Relaxed crystal structures

MgAl36N36 (P3m1), no spin, relaxed in r2SCAN:
{"group": "P3m1", "cell": {"a": 9.352, "c": 10.156}, "sites": [["Mg", "1a", 0, 0, 0.1095], ["Al", "1a", 0, 0, 0.8895], ["Al", "1a", 0, 0, 0.482], ["N", "1a", 0, 0, 0.2902], ["N", "1a", 0, 0, 0.6971], ["Al", "1b", "1/3", "2/3", 0.0009], ["Al", "1b", "1/3", "2/3", 0.5], ["N", "1b", "1/3", "2/3", 0.1896], ["N", "1b", "1/3", "2/3", 0.6911], ["Al", "1c", "2/3", "1/3", 0.0007], ["Al", "1c", "2/3", "1/3", 0.5002], ["N", "1c", "2/3", "1/3", 0.1892], ["N", "1c", "2/3", "1/3", 0.6899], ["Al", "6e", 0.3275, -0.0019, -0.0022], ["Al", "6e", 0.3425, 0.0032, 0.503], ["N", "6e", 0.3289, -0.0023, 0.1916], ["N", "6e", 0.3438, 0.0054, 0.6874], ["Al", "3d", 0.1185, 0.8815, 0.2757], ["Al", "3d", 0.1201, 0.8799, 0.7268], ["N", "3d", 0.1187, 0.8813, 0.4625], ["N", "3d", 0.1187, 0.8813, 0.9128], ["Al", "3d", 0.4443, 0.5557, 0.2481], ["Al", "3d", 0.4447, 0.5553, 0.7548], ["N", "3d", 0.4441, 0.5559, 0.4368], ["N", "3d", 0.445, 0.555, 0.9434], ["Al", "3d", 0.7782, 0.2218, 0.249], ["Al", "3d", 0.7766, 0.2234, 0.752], ["N", "3d", 0.7774, 0.2226, 0.4379], ["N", "3d", 0.778, 0.222, 0.9411]]}
